Relaxed surfaces of SrGa2Se4 (Cccm)

Miller indices refer to the conventional cell with roughly a = 6.3 Å, b = 10.8 Å, c = 10.6 Å. A slab's termination, or an adsorbate's site, needn't be the most stable one. Unless it was free, the lattice is the bulk crystal's, which may come from another functional.

A (011) slab (12 Ga, 24 Se and 6 Sr atoms), relaxed in r2SCAN+rVV10:
42
Lattice="6.2605 0 0 0 15.409 0 0 0 25.7128" pbc="T T F"
Se 4.933 0.567 7.629
Se 1.862 3.245 7.618
Se 4.458 8.272 7.629
Se 1.269 10.949 7.618
Ga 0.192 2.013 8.831
Ga 2.938 9.717 8.831
Ga 3.326 1.82 8.923
Ga 6.065 9.524 8.923
Sr 3.13 5.771 9.156
Sr 0 13.476 9.156
Se 1.652 0.617 10.22
Se 4.845 3.238 10.202
Se 1.478 8.321 10.22
Se 4.545 10.943 10.202
Se 1.593 4.462 11.576
Se 4.577 7.118 11.593
Se 1.537 12.166 11.576
Se 4.814 14.822 11.593
Ga 0.005 5.865 12.743
Ga 3.126 13.57 12.743
Sr 0.092 1.935 12.856
Sr 3.038 9.639 12.856
Ga 3.126 5.709 12.97
Ga 0.005 13.413 12.97
Se 4.814 4.456 14.12
Se 1.537 7.112 14.137
Se 4.577 12.161 14.12
Se 1.593 14.817 14.137
Se 4.845 0.632 15.511
Se 1.652 3.253 15.493
Se 4.545 8.336 15.511
Se 1.478 10.958 15.493
Sr 0 5.803 16.557
Sr 3.13 13.508 16.557
Ga 3.326 2.05 16.79
Ga 6.065 9.754 16.79
Ga 0.192 1.857 16.882
Ga 2.938 9.561 16.882
Se 1.862 0.625 18.094
Se 4.933 3.302 18.084
Se 1.269 8.329 18.094
Se 4.458 11.007 18.084
